Relaxed structures from a DFT study of a free-standing (001) film of 5 cation layers cut from polar orthorhombic (Pca21) Hf0.5Zr0.5O2; polar axis c, Hf and Zr in alternate planes, bare, faces named by its polarization as cut

They can include metastable forms, forms that only their symmetry keeps from distorting, and reference structures, such as a clean host or a free molecule. Many lattices were held, and may come from another functional. Learned potentials proposed many of the starting structures, and made any amorphous part.

A film (5 Hf, 20 O and 5 Zr atoms), relaxed in r2SCAN+rVV10:
30
Lattice="5.0381 0 0 -0.0016 5.2489 0 0 0 26" pbc="T T F"
O 4.67 0.929 6.981
O 0.431 3.561 6.998
Zr 4.103 2.539 7.961
Hf 0.952 5.165 8.064
O 2.478 1.191 8.893
O 2.541 3.841 8.9
O 5.009 1.369 9.444
O 0.001 4.008 9.461
Hf 3.604 5.24 10.346
Zr 1.422 2.611 10.353
O 2.304 1.128 11.523
O 2.745 3.772 11.52
O 4.764 0.465 11.966
O 0.308 3.099 11.992
Zr 3.677 2.154 12.915
Hf 1.371 4.777 12.909
O 2.741 0.553 14.027
O 2.29 3.186 14.008
O 0.179 4.505 14.542
O 4.855 1.87 14.559
Hf 3.991 0.356 15.688
Zr 1.058 2.978 15.689
O 2.544 1.743 16.547
O 2.522 4.382 16.535
O 0.068 1.552 17.14
O 4.988 4.202 17.134
Hf 1.582 0.28 17.941
Zr 3.444 2.904 18.039
O 2.904 1.278 19.02
O 2.074 3.911 19.003

A film (5 Hf, 20 O and 5 Zr atoms), relaxed in r2SCAN+rVV10:
30
Lattice="5.0381 0 0 -0.0016 5.2489 0 0 0 26.6" pbc="T T F"
O 4.914 2.201 6.988
O 2.416 4.827 7.092
Hf 1.08 0.935 7.897
Zr 3.627 3.516 7.935
O 2.503 2.049 8.729
O 0.057 4.655 8.805
O 0.203 1.778 9.668
O 2.759 4.351 9.859
Hf 4.287 0.24 10.603
Zr 1.65 2.86 10.692
O 2.981 1.54 11.4
O 0.105 3.977 11.693
O 0.374 1.269 12.224
O 2.48 3.777 12.545
Zr 3.961 2.448 13.138
Hf 1.213 5.056 13.453
O 2.724 1.102 14.008
O 4.748 3.957 14.383
O 0.069 1.354 14.862
O 2.088 4.213 15.243
Hf 3.603 0.258 15.791
Zr 0.846 2.866 16.1
O 2.362 1.582 16.653
O 4.442 4.039 16.999
O 4.694 1.306 17.606
O 1.772 3.739 17.916
Zr 3.158 2.416 18.549
Hf 0.492 5.007 18.682
O 1.965 1.045 19.376
O 4.324 3.744 19.612

A film (5 Hf, 20 O and 5 Zr atoms), relaxed in r2SCAN+rVV10:
30
Lattice="5.0381 0 0 -0.0016 5.2489 0 0 0 26.6" pbc="T T F"
O 2.009 1.208 7
O 4.756 3.799 7.256
Zr 3.236 2.506 7.882
Hf 0.866 5.18 8.123
O 4.472 1.216 8.699
O 2.399 4.05 9.009
O 2.087 1.474 9.596
O 0.05 4.343 9.972
Hf 3.532 0.331 10.499
Zr 1.268 2.97 10.806
O 4.782 1.665 11.345
O 2.786 4.083 11.748
O 2.427 1.375 12.225
O 0.42 3.791 12.608
Zr 3.959 2.473 13.167
Hf 1.67 5.118 13.473
O 0.17 1.163 14.065
O 3.102 3.952 14.392
O 2.82 1.353 14.92
O 0.65 4.179 15.171
Hf 4.341 0.208 15.888
Zr 1.925 2.874 16.009
O 0.396 1.695 16.744
O 2.889 4.43 16.93
O 2.716 2.048 17.83
O 0.157 4.649 17.833
Hf 1.262 0.885 18.623
Zr 3.767 3.565 18.741
O 0.073 2.168 19.514
O 2.532 4.854 19.6

A film (5 Hf, 20 O and 5 Zr atoms), relaxed in r2SCAN+rVV10:
30
Lattice="5.0381 0 0 -0.0016 5.2489 0 0 0 26.6" pbc="T T F"
O 2.219 0.659 7.016
O 4.738 3.466 7.197
Zr 3.47 1.957 7.865
Hf 0.975 4.697 8.114
O 2.241 3.246 8.703
O 4.905 1.015 8.995
O 2.41 0.771 9.628
O 0.065 3.854 9.903
Zr 1.326 2.297 10.489
Hf 3.86 5.157 10.813
O 2.588 3.613 11.374
O 4.926 1.457 11.732
O 2.405 1.151 12.24
O 4.756 4.267 12.551
Zr 3.451 2.745 13.151
Hf 0.95 0.331 13.469
O 2.233 4.07 14.088
O 4.87 1.82 14.37
O 2.36 1.592 14.908
O 5.027 4.568 15.152
Zr 1.24 3.173 15.886
Hf 3.791 0.653 16.003
O 2.658 4.359 16.756
O 0.234 1.676 16.924
O 2.917 1.458 17.795
O 0.371 4.036 17.826
Hf 1.8 5.198 18.608
Zr 4.367 2.559 18.728
O 3.004 3.933 19.508
O 0.545 1.25 19.584
